Relaxed structures from a DFT study of these cases:
- an O dangling bond (backed by one Ge) with added H near the interface of GeO2 on Ge(001) (model 2)
- an O dangling bond (backed by one Ge) near the interface of GeO2 on Ge(001) (model 2)

They can include metastable forms and reference structures, such as a clean host or a free molecule. Learned potentials proposed many of the starting structures, and made any amorphous part.

A periodic cell (Ge124H5O64, charge +1), relaxed in r2SCAN:
193
Lattice="11.3532 0 0 0 11.3532 0 -0.3471 0.6245 28.2975" pbc="T T T"
O 11.1 2.53 0.071
Ge 4.562 4.359 0.104
O 6.159 8.199 0.103
Ge 7.623 1.671 0.187
O 0.612 8.374 0.162
O 3.957 9.806 0.319
O 9.844 10.174 0.878
O 9.527 4.534 0.993
Ge 5.178 8.985 1.34
Ge 5.842 2.843 1.54
Ge 2.893 5.708 1.451
Ge 11.048 9.021 1.544
Ge 8.382 5.733 1.643
Ge 8.695 11.347 1.634
Ge 0.359 2.454 1.748
Ge 2.224 0.768 1.765
Ge 6.893 10.156 2.816
Ge 1.356 4.413 2.859
Ge 4.111 7.297 2.857
Ge 9.795 7.32 2.858
Ge 4.179 1.652 2.955
Ge 1.276 10.226 3.005
Ge 9.908 1.511 3.121
Ge 6.958 4.389 3.072
Ge 11.245 5.863 4.248
Ge 5.563 0.185 4.346
Ge 2.703 8.702 4.312
Ge 8.306 8.688 4.272
Ge 8.444 2.998 4.419
Ge 2.791 3.107 4.381
Ge 5.537 5.914 4.361
Ge 11.251 0.133 4.569
Ge 1.279 7.275 5.735
Ge 1.379 1.634 5.808
Ge 6.976 1.593 5.796
Ge 4.142 4.506 5.825
Ge 9.879 4.45 5.763
Ge 6.991 7.283 5.782
Ge 4.152 10.099 5.756
Ge 9.732 10.056 5.801
Ge 2.762 0.184 7.195
Ge 8.379 0.165 7.218
Ge -0.065 3.038 7.205
Ge 5.57 3.046 7.196
Ge 2.698 5.894 7.213
Ge 8.43 5.853 7.171
Ge 5.567 8.697 7.196
Ge 11.193 8.656 7.183
Ge 4.158 1.612 8.621
Ge 9.839 1.597 8.597
Ge 7.003 4.452 8.604
Ge 9.824 7.239 8.64
Ge 4.149 7.284 8.622
Ge 1.288 10.118 8.563
Ge 6.974 10.115 8.643
Ge 1.317 4.449 8.654
Ge 8.422 3.028 10.001
Ge 5.572 5.848 10.041
Ge 2.711 8.718 9.982
Ge 8.39 8.661 10.034
Ge -0.094 11.533 10.028
Ge 5.573 11.564 10.036
Ge 2.742 3.02 10.062
Ge -0.109 5.842 10.074
Ge 6.989 1.654 11.435
Ge 1.345 7.29 11.427
Ge 4.127 10.129 11.394
Ge 9.835 10.075 11.419
Ge 1.319 1.599 11.486
Ge 4.17 4.43 11.499
Ge 9.813 4.407 11.472
Ge 6.967 7.266 11.489
Ge -0.082 8.662 12.848
Ge 5.486 8.707 12.835
Ge 8.371 11.506 12.752
Ge -0.112 3.017 12.908
Ge 8.395 5.823 12.895
Ge 2.761 5.903 12.873
Ge 2.786 11.53 12.867
Ge 5.603 3.038 12.953
Ge 9.767 1.5 14.194
Ge 1.391 10.052 14.235
Ge 6.921 10.154 14.173
Ge 4.213 1.541 14.346
Ge 1.329 4.513 14.274
Ge 9.901 7.196 14.268
Ge 7 4.468 14.435
Ge 4.127 7.322 14.375
Ge 8.261 8.574 15.407
Ge -0.046 11.493 15.512
Ge 2.794 3.087 15.572
Ge 8.395 2.887 15.656
Ge -0.101 5.838 15.824
Ge 5.873 6.286 15.802
Ge 2.679 8.678 15.838
Ge 5.619 11.436 15.821
O 7.108 7.485 16.204
H 3.63 3.936 16.541
Ge 1.194 1.768 16.777
O 8.82 9.433 16.838
Ge 10.105 3.981 16.965
Ge 7.059 1.55 17.175
Ge 1.054 7.452 17.32
Ge 4.058 10.112 17.269
Ge 10.395 10.086 17.261
O 0.047 2.907 17.548
O 5.315 6.166 17.518
O -0.019 8.733 17.925
O 5.954 2.678 18.076
Ge 2.581 0.528 18.345
O 9.239 4.261 18.499
O 4.647 8.941 18.538
O 9.993 11.205 18.56
O 1.697 6.638 18.783
Ge 5.283 7.351 18.805
Ge 8.349 11.754 18.906
O 7.322 10.292 19.005
O 3.326 1.997 19.086
Ge 4.985 2.31 19.474
O 1.6 10.986 19.506
O 6.718 7.686 19.878
O 4.343 6.388 19.968
Ge 9.96 4.182 20.075
O 5.563 0.826 20.197
H 8.454 1.112 20.254
O 10.847 5.673 20.334
Ge 1.236 5.894 20.301
O 10.967 2.794 20.407
Ge 7.289 9.301 20.408
O 1.987 4.297 20.578
O 5.165 3.566 20.685
H 6.812 6.618 20.932
O 8.578 3.934 21.128
Ge 4.904 5.205 21.099
O 8.852 9.052 21.111
Ge 1.12 11.257 21.156
Ge 1.043 3.029 21.397
O 10.763 11.069 21.391
O 1.781 1.473 21.606
O 6.596 5.823 21.564
O 1.649 6.857 21.702
O 6.347 10.015 21.708
Ge 5.675 11.619 21.844
O 1.831 9.945 22.04
Ge 9.767 9.982 22.308
Ge 7.969 4.905 22.407
O 4.027 8.308 22.396
O 4.006 5.402 22.555
O 6.455 1.558 22.693
Ge 3.049 6.871 22.741
O 4.193 11.327 22.701
O 9.193 6.018 22.873
Ge 3.324 9.84 22.903
O 0.518 3.601 22.957
O 10.412 8.655 23.236
O 8.774 11.031 23.296
O 7.178 4.067 23.677
Ge 9.333 7.442 23.893
O 7.68 8.03 24.012
Ge 6.658 2.457 24.169
O 0.554 11.101 24.213
O 2.698 6.925 24.447
H 1.222 10.412 24.373
Ge 0.92 3.317 24.635
O 2.908 9.727 24.613
O 2.58 2.772 24.726
Ge 8.452 11.334 24.99
O 7.893 1.647 25.094
O 5.329 2.837 25.203
O 0.669 4.88 25.329
O 10.184 7.095 25.347
Ge 3.358 8.226 25.439
O 5.108 8.23 25.362
Ge 6.811 8.597 25.442
O -0.109 2.171 25.456
O 7.121 10.327 25.551
Ge 0.099 11.806 25.744
Ge 3.779 2.779 25.992
O 9.816 11.221 26.079
Ge 10.757 5.693 26.198
O 9.362 4.678 26.508
O 7.525 7.646 26.718
O 2.536 8.146 26.949
O 3.795 1.32 26.961
O 3.463 4.17 27.005
O 1.25 11.345 26.976
H 6.622 1.796 27.209
O 5.333 6.123 27.627
O 0.166 6.334 27.617
Ge 2.642 11.804 27.989
Ge 9.147 3.868 28.062
Ge 1.291 7.602 28.105
Ge 6.59 7.257 28.158

A periodic cell (Ge124H5O64, charge -1), relaxed in r2SCAN:
193
Lattice="11.3532 0 0 0 11.3532 0 -0.3471 0.6245 28.2975" pbc="T T T"
O 11.114 2.537 0.083
Ge 7.639 1.712 0.207
Ge 4.565 4.423 0.174
O 6.243 8.233 0.221
O 0.649 8.454 0.178
O 4.031 9.86 0.344
O 9.84 10.195 0.92
O 9.549 4.525 1.026
Ge 2.871 5.806 1.392
Ge 5.212 9.03 1.396
Ge 5.861 2.88 1.569
Ge 8.407 5.743 1.644
Ge 11.066 9.051 1.555
Ge 8.707 0.038 1.658
Ge 2.257 0.795 1.774
Ge 0.38 2.475 1.752
Ge 1.374 4.459 2.827
Ge 4.101 7.331 2.859
Ge 9.812 7.333 2.857
Ge 6.916 10.196 2.852
Ge 4.2 1.679 2.976
Ge 1.295 10.255 3.011
Ge 9.933 1.536 3.14
Ge 6.982 4.416 3.091
Ge 11.255 5.87 4.246
Ge 2.704 8.719 4.323
Ge 8.321 8.696 4.275
Ge 5.569 0.204 4.372
Ge 8.455 3.009 4.433
Ge 2.8 3.14 4.37
Ge 5.533 5.93 4.355
Ge 11.266 0.145 4.58
Ge 1.287 7.274 5.738
Ge 1.397 1.648 5.805
Ge 6.992 1.597 5.811
Ge 4.155 4.514 5.827
Ge 9.894 4.452 5.769
Ge 6.994 7.287 5.776
Ge 4.16 10.101 5.766
Ge 9.748 10.054 5.802
Ge 2.765 0.181 7.197
Ge -0.058 3.028 7.209
Ge 5.572 3.04 7.199
Ge 8.427 5.843 7.165
Ge 2.703 5.886 7.215
Ge 11.196 8.644 7.186
Ge 5.57 8.685 7.199
Ge 8.388 11.503 7.221
Ge 4.168 1.595 8.622
Ge 9.851 1.572 8.599
Ge 7.011 4.431 8.606
Ge 9.823 7.218 8.633
Ge 4.155 7.265 8.626
Ge 1.292 10.1 8.561
Ge 6.983 10.09 8.641
Ge 1.329 4.429 8.654
Ge 8.424 2.99 9.998
Ge 5.57 5.813 10.042
Ge 8.389 8.626 10.034
Ge 2.706 8.689 9.981
Ge -0.094 11.497 10.035
Ge 5.579 11.531 10.03
Ge 2.74 2.983 10.063
Ge -0.115 5.808 10.06
Ge 7.002 1.599 11.434
Ge 1.331 7.248 11.416
Ge 9.835 10.029 11.422
Ge 4.127 10.1 11.382
Ge 1.322 1.554 11.492
Ge 4.172 4.381 11.495
Ge 9.827 4.358 11.461
Ge 6.969 7.221 11.486
Ge 2.729 5.836 12.849
Ge 5.477 8.665 12.811
Ge 8.382 11.451 12.768
Ge -0.118 2.957 12.916
Ge 5.597 2.96 12.937
Ge 8.4 5.752 12.876
Ge -0.091 8.61 12.854
Ge 2.785 11.478 12.873
Ge 9.789 1.426 14.225
Ge 1.389 9.992 14.237
Ge 6.906 10.096 14.165
Ge 1.327 4.436 14.286
Ge 9.9 7.113 14.262
Ge 4.098 7.261 14.306
Ge 4.221 1.472 14.357
Ge 7.03 4.351 14.393
Ge 8.225 8.472 15.368
Ge 2.799 3.012 15.589
Ge 5.828 6.141 15.648
Ge -0.012 11.43 15.557
Ge 8.376 2.767 15.688
Ge -0.12 5.738 15.831
Ge 2.67 8.596 15.815
Ge 5.613 11.36 15.834
O 7.032 7.369 16.063
H 3.654 3.89 16.51
O 8.774 9.316 16.803
Ge 1.259 1.68 16.878
Ge 10.105 3.86 16.985
Ge 7.036 1.441 17.25
Ge 10.342 9.985 17.234
O 5.191 5.957 17.293
Ge 1.041 7.362 17.302
Ge 4.071 9.977 17.272
O 0.079 2.831 17.587
O -0.048 8.641 17.869
O 5.831 2.554 18.02
O 4.69 8.707 18.352
O 9.166 4.127 18.459
O 9.92 11.137 18.466
Ge 2.627 11.741 18.49
Ge 5.459 7.135 18.585
O 1.65 6.552 18.765
Ge 8.286 11.599 19.006
O 7.095 7.409 19.114
O 7.223 10.204 19.087
O 3.48 1.658 19.411
O 1.446 10.919 19.501
Ge 5.098 2.277 19.59
O 4.498 6.377 19.86
Ge 9.77 4.195 20.091
H 8.62 1.054 20.239
O 10.705 5.674 20.21
Ge 7.244 8.844 20.228
Ge 1.096 5.822 20.268
O 6.122 1.122 20.399
O 1.776 4.195 20.485
O 10.716 2.797 20.55
O 5.116 3.645 20.637
O 8.332 4.036 21.048
H 5.981 8.71 21.042
O 8.816 8.847 20.993
Ge 4.997 5.295 21.122
Ge 0.874 11.161 21.153
O 10.531 10.926 21.265
Ge 0.875 2.976 21.412
O 1.533 1.388 21.602
O 1.471 6.812 21.667
O 6.45 5.875 21.89
O 1.771 9.957 22.041
O 7.338 10.584 22.023
O 4.465 10.99 21.988
Ge 6.058 11.729 21.984
O 3.943 8.22 22.224
Ge 9.205 10.172 22.212
Ge 7.837 4.976 22.427
O 3.787 5.356 22.382
Ge 2.925 6.843 22.64
Ge 3.384 9.827 22.641
O 9.18 6.021 22.79
O 0.572 3.63 23.002
O 5.9 1.604 23.209
O 9.857 8.991 23.386
O 9.205 11.536 23.448
O 7.517 3.96 23.803
Ge 9.178 7.459 23.785
O 7.447 7.718 24.053
O 0.748 11.178 24.281
Ge 6.694 2.559 24.419
O 2.676 7.032 24.369
O 3.178 9.862 24.412
H 1.543 10.635 24.43
Ge 0.996 3.355 24.666
O 2.685 2.875 24.773
Ge 8.579 11.42 25.048
O 10.18 7.104 25.169
Ge 3.379 8.345 25.309
O 7.813 1.632 25.383
O 0.726 4.917 25.372
Ge 6.822 8.572 25.435
O 7.282 10.266 25.416
O 5.459 3.189 25.499
O 0.01 2.223 25.552
O 5.101 8.278 25.585
Ge 0.178 11.84 25.777
Ge 3.84 2.91 26.076
Ge 10.754 5.771 26.1
O 9.91 11.302 26.205
O 9.385 4.744 26.515
O 7.568 7.718 26.776
O 2.428 8.357 26.77
O 3.871 1.411 27.004
O 1.338 11.382 27.024
O 3.375 4.224 27.146
H 6.573 1.759 27.309
O 0.114 6.486 27.526
O 5.351 6.16 27.68
Ge 9.181 3.903 28.043
Ge 1.3 7.704 27.974
Ge 2.72 11.86 28.004
Ge 6.622 7.288 28.179

A periodic cell (Ge124H5O64, net moment 1 μB), relaxed in r2SCAN:
193
Lattice="11.3532 0 0 0 11.3532 0 -0.3471 0.6245 28.2975" pbc="T T T"
O 11.101 2.525 0.065
O 6.166 8.201 0.108
Ge 7.636 1.671 0.179
Ge 4.531 4.39 0.173
O 0.645 8.402 0.16
O 3.95 9.813 0.285
O 9.857 10.184 0.874
O 9.52 4.517 1.006
Ge 5.169 9.004 1.319
Ge 5.852 2.847 1.538
Ge 2.877 5.751 1.466
Ge 11.061 9.026 1.536
Ge 8.377 5.729 1.631
Ge 8.708 11.358 1.633
Ge 2.231 0.767 1.748
Ge 0.367 2.454 1.737
Ge 9.797 7.318 2.839
Ge 6.897 10.161 2.801
Ge 4.186 1.65 2.944
Ge 1.354 4.419 2.852
Ge 4.114 7.322 2.858
Ge 1.284 10.232 3
Ge 9.922 1.514 3.122
Ge 6.966 4.386 3.073
Ge 11.241 5.86 4.24
Ge 5.567 0.183 4.338
Ge 2.707 8.711 4.314
Ge 8.309 8.684 4.255
Ge 8.453 2.996 4.417
Ge 2.796 3.105 4.368
Ge 5.539 5.915 4.35
Ge 11.26 0.132 4.567
Ge 1.284 7.269 5.724
Ge 1.392 1.629 5.802
Ge 6.985 1.585 5.787
Ge 9.886 4.445 5.761
Ge 4.149 4.501 5.813
Ge 6.998 7.277 5.77
Ge 9.739 10.047 5.787
Ge 4.162 10.098 5.754
Ge 2.772 0.178 7.192
Ge -0.056 3.028 7.199
Ge 5.577 3.038 7.183
Ge 8.433 5.845 7.163
Ge 2.703 5.884 7.201
Ge 11.199 8.647 7.173
Ge 5.575 8.686 7.188
Ge 8.387 11.505 7.207
Ge 4.172 1.603 8.613
Ge 9.851 1.578 8.588
Ge 1.329 4.436 8.645
Ge 7.011 4.435 8.596
Ge 9.831 7.227 8.628
Ge 4.157 7.27 8.613
Ge 1.297 10.104 8.554
Ge 6.985 10.099 8.631
Ge 8.432 3.005 9.991
Ge 5.577 5.828 10.031
Ge 8.4 8.646 10.024
Ge 2.717 8.7 9.975
Ge -0.083 11.514 10.024
Ge 5.587 11.548 10.023
Ge 2.752 3.003 10.053
Ge -0.103 5.825 10.057
Ge 7.008 1.624 11.429
Ge 1.344 7.269 11.415
Ge 4.14 10.116 11.378
Ge 9.846 10.053 11.414
Ge 1.334 1.577 11.48
Ge 4.179 4.407 11.491
Ge 9.832 4.381 11.455
Ge 6.98 7.243 11.471
Ge -0.08 8.636 12.847
Ge 5.502 8.69 12.808
Ge 8.396 11.483 12.759
Ge -0.097 2.991 12.903
Ge 5.612 3 12.935
Ge 8.41 5.789 12.869
Ge 2.752 5.871 12.854
Ge 2.803 11.508 12.862
Ge 9.798 1.476 14.207
Ge 1.401 10.029 14.223
Ge 6.937 10.121 14.161
Ge 4.237 1.51 14.348
Ge 1.34 4.476 14.281
Ge 9.909 7.148 14.263
Ge 4.125 7.301 14.317
Ge 7.03 4.415 14.397
Ge 8.257 8.516 15.393
Ge -0.004 11.477 15.529
Ge 2.815 3.054 15.579
Ge 8.412 2.852 15.666
Ge 5.855 6.213 15.696
Ge -0.099 5.79 15.834
Ge 2.696 8.651 15.807
Ge 5.651 11.402 15.812
O 7.065 7.43 16.134
H 3.665 3.921 16.517
Ge 1.251 1.732 16.839
O 8.837 9.347 16.83
Ge 10.117 3.929 17.008
Ge 7.087 1.503 17.192
Ge 10.401 10.041 17.238
Ge 4.092 10.062 17.243
Ge 1.077 7.418 17.293
O 5.222 6.046 17.36
O 0.077 2.867 17.578
O 0.011 8.706 17.895
O 5.909 2.572 18.032
Ge 2.661 0.482 18.418
O 4.712 8.833 18.391
O 9.207 4.178 18.514
O 10.02 11.17 18.525
Ge 5.402 7.242 18.635
O 1.701 6.596 18.749
Ge 8.392 11.74 18.94
O 7.343 10.318 18.987
O 3.443 1.843 19.273
O 7.015 7.528 19.294
O 1.589 10.95 19.508
Ge 5.106 2.286 19.565
O 4.5 6.48 19.945
Ge 9.864 4.202 20.128
Ge 7.33 9.034 20.138
H 8.586 1.12 20.257
O 10.794 5.688 20.266
Ge 1.189 5.858 20.258
O 5.873 0.947 20.38
O 10.855 2.803 20.49
O 5.268 3.714 20.525
O 1.899 4.247 20.488
O 8.826 9.018 21.028
Ge 5.096 5.319 21.105
Ge 1.062 11.234 21.145
O 8.493 3.995 21.181
O 6.069 9.474 21.286
Ge 0.988 3.022 21.388
O 10.698 11.069 21.359
O 1.685 1.452 21.617
O 1.602 6.846 21.646
H 5.5 8.765 21.647
O 6.58 5.932 21.799
O 1.738 9.915 22.055
Ge 5.83 11.769 22.084
Ge 9.671 9.976 22.234
O 3.938 5.371 22.416
O 3.982 8.292 22.364
O 4.16 11.259 22.429
Ge 7.901 5.008 22.466
Ge 3.015 6.822 22.666
Ge 3.28 9.849 22.832
O 5.771 2.004 22.939
O 9.253 6.018 22.898
O 0.597 3.669 22.96
O 10.356 8.724 23.23
O 8.651 11.03 23.219
O 7.415 4.135 23.888
Ge 9.339 7.453 23.875
O 7.677 8.03 24.008
O 0.575 11.163 24.185
Ge 6.571 2.67 24.315
H 1.217 10.451 24.343
O 2.683 6.922 24.381
Ge 0.973 3.377 24.634
O 2.937 9.741 24.565
O 2.649 2.877 24.76
Ge 8.386 11.347 24.931
O 7.758 1.619 25.059
O 0.685 4.929 25.344
O 10.192 7.151 25.35
O -0.062 2.227 25.448
Ge 3.348 8.219 25.369
O 5.1 8.201 25.357
Ge 6.805 8.574 25.431
O 5.421 3.153 25.551
O 7.115 10.301 25.562
Ge 0.086 11.854 25.705
O 9.786 11.287 25.989
Ge 3.784 2.886 26.083
Ge 10.754 5.736 26.185
O 9.368 4.712 26.513
O 7.506 7.619 26.714
O 2.511 8.148 26.881
O 3.784 1.354 26.951
O 1.216 11.378 26.963
H 6.641 1.734 27.227
O 3.308 4.178 27.172
O 5.288 6.132 27.642
O 0.142 6.367 27.627
Ge 9.156 3.876 28.047
Ge 2.63 11.818 27.956
Ge 1.3 7.618 28.071
Ge 6.569 7.246 28.151

A periodic cell (Ge124H5O64, net moment 1 μB), relaxed in r2SCAN:
193
Lattice="11.3532 0 0 0 11.3532 0 -0.3471 0.6245 28.2975" pbc="T T T"
O 11.034 2.422 0.033
Ge 4.536 4.315 0.124
O 6.268 8.179 0.129
Ge 7.527 1.61 0.171
O 4.026 9.802 0.215
O 0.413 8.395 0.274
O 9.746 10.191 0.943
O 9.43 4.327 1.074
Ge 2.791 5.762 1.282
Ge 5.201 8.987 1.301
Ge 8.352 5.704 1.464
Ge 5.769 2.779 1.562
Ge 0.306 2.431 1.708
Ge 10.9 9.031 1.666
Ge 8.608 11.371 1.677
Ge 2.181 0.739 1.758
Ge 1.321 4.423 2.773
Ge 4.042 7.304 2.757
Ge 6.853 10.139 2.841
Ge 9.706 7.258 2.874
Ge 4.119 1.613 2.975
Ge 6.914 4.416 2.985
Ge 1.209 10.231 3.014
Ge 9.862 1.532 3.123
Ge 11.224 5.847 4.222
Ge 2.745 3.125 4.34
Ge 5.471 5.91 4.282
Ge 2.664 8.699 4.269
Ge 8.254 8.656 4.279
Ge 5.513 0.163 4.358
Ge 8.392 3.035 4.377
Ge 11.207 0.154 4.572
Ge 9.844 4.452 5.738
Ge 1.258 7.268 5.706
Ge 4.103 10.079 5.748
Ge 6.95 1.6 5.762
Ge 1.34 1.658 5.789
Ge 4.107 4.514 5.786
Ge 6.913 7.268 5.755
Ge 9.696 10.049 5.783
Ge 8.39 5.859 7.136
Ge 2.726 0.194 7.168
Ge 8.353 0.171 7.192
Ge 11.252 3.049 7.192
Ge 5.541 3.052 7.159
Ge 2.677 5.897 7.191
Ge 5.526 8.689 7.187
Ge 11.173 8.655 7.154
Ge 1.265 10.12 8.54
Ge 4.137 1.618 8.591
Ge 9.816 1.595 8.58
Ge 1.292 4.457 8.632
Ge 6.979 4.451 8.576
Ge 9.795 7.242 8.605
Ge 4.122 7.279 8.615
Ge 6.949 10.119 8.614
Ge 5.557 0.221 10.01
Ge 2.727 3.029 10.034
Ge 8.403 3.033 9.977
Ge 5.558 5.849 10.024
Ge 11.221 5.852 10.046
Ge 2.694 8.727 9.965
Ge 8.375 8.671 10.003
Ge -0.109 11.536 10.009
Ge 6.979 1.659 11.415
Ge 9.799 4.412 11.447
Ge 1.328 7.296 11.402
Ge 4.123 10.138 11.373
Ge 9.824 10.077 11.396
Ge 1.314 1.603 11.459
Ge 4.161 4.43 11.48
Ge 6.96 7.275 11.461
Ge 8.373 11.516 12.73
Ge 2.755 5.911 12.845
Ge -0.088 8.67 12.827
Ge 5.497 8.724 12.815
Ge 2.791 11.545 12.846
Ge -0.114 3.023 12.878
Ge 5.6 3.042 12.937
Ge 8.384 5.832 12.867
Ge 9.774 1.508 14.173
Ge 1.331 4.512 14.245
Ge 9.898 7.195 14.24
Ge 1.395 10.066 14.201
Ge 6.934 10.171 14.163
Ge 4.228 1.541 14.338
Ge 4.134 7.332 14.336
Ge 6.999 4.48 14.415
Ge 8.279 8.584 15.391
Ge 2.8 3.091 15.549
Ge -0.032 11.503 15.492
Ge 8.408 2.904 15.629
Ge -0.097 5.839 15.789
Ge 5.867 6.297 15.781
Ge 2.71 8.711 15.79
Ge 5.652 11.452 15.828
O 7.109 7.496 16.153
H 3.638 3.955 16.501
Ge 1.227 1.758 16.776
O 8.851 9.406 16.84
Ge 10.133 3.97 16.949
Ge 7.113 1.567 17.183
Ge 1.095 7.462 17.229
Ge 10.425 10.08 17.238
Ge 4.094 10.11 17.265
O 0.076 2.897 17.537
O 5.304 6.192 17.474
O 0.047 8.745 17.881
O 6.039 2.664 18.132
Ge 2.667 0.565 18.341
O 9.254 4.181 18.472
O 4.627 8.917 18.503
O 10.072 11.21 18.538
O 1.76 6.585 18.633
Ge 5.384 7.363 18.795
Ge 8.448 0.457 18.902
O 3.403 2.06 19.018
O 7.372 10.409 19.03
Ge 5.042 2.346 19.532
O 1.74 11.039 19.546
O 6.89 7.745 19.634
O 4.501 6.403 19.988
Ge 9.953 4.19 20.067
H 8.579 1.219 20.22
O 10.866 5.688 20.18
Ge 1.259 5.883 20.158
O 5.469 0.809 20.269
Ge 7.401 9.268 20.333
O 10.965 2.827 20.514
O 1.986 4.296 20.479
O 5.251 3.605 20.706
O 9.004 9.096 20.987
O 8.537 3.955 21.052
Ge 5.129 5.277 21.168
Ge 1.266 11.305 21.197
Ge 1.088 3.097 21.42
O 10.918 11.052 21.372
O 1.682 6.933 21.487
O 1.848 1.549 21.658
O 6.462 9.96 21.668
O 6.633 5.843 21.849
Ge 5.786 11.558 21.869
O 2.013 9.99 22.048
Ge 9.928 9.917 22.239
Ge 7.991 4.9 22.399
O 4.092 8.227 22.425
O 3.952 5.358 22.459
Ge 3.023 6.822 22.592
O 6.662 1.461 22.683
O 9.394 5.847 22.833
O 4.414 11.213 22.9
O 0.701 3.789 22.984
Ge 3.456 9.768 22.962
O 10.671 8.558 23.078
O 8.995 10.966 23.291
O 7.997 8.099 23.634
Ge 9.569 7.343 23.708
O 7.5 3.942 23.762
O 0.75 11.16 24.147
Ge 6.851 2.382 24.154
O 2.455 6.816 24.244
H 5.559 8.981 24.222
H 1.355 10.421 24.323
Ge 1.015 3.417 24.662
O 3.004 9.579 24.665
O 2.657 2.818 24.759
Ge 6.909 8.737 24.827
Ge 8.704 11.306 24.983
O 8.034 1.564 25.141
O 5.428 2.684 25.099
O 10.09 7.023 25.322
O -0.008 2.195 25.374
O 0.672 4.878 25.542
Ge 2.732 8.029 25.462
O 7.512 10.194 25.592
Ge 0.288 11.852 25.681
Ge 3.924 2.827 25.949
O 6.835 7.51 26.088
O 10.056 11.224 26.08
Ge 10.612 5.64 26.238
O 1.303 8.139 26.412
O 9.241 4.581 26.495
O 3.981 7.651 26.606
O 3.734 4.341 26.811
O 1.451 11.367 26.884
O 3.888 1.499 27.096
H 6.551 1.657 27.216
Ge 5.583 7.53 27.28
O -0.271 6.284 27.792
Ge 9.069 3.757 28.046
Ge 0.909 7.581 28.036
Ge 2.729 11.853 27.996
O 5.606 6.002 28.113
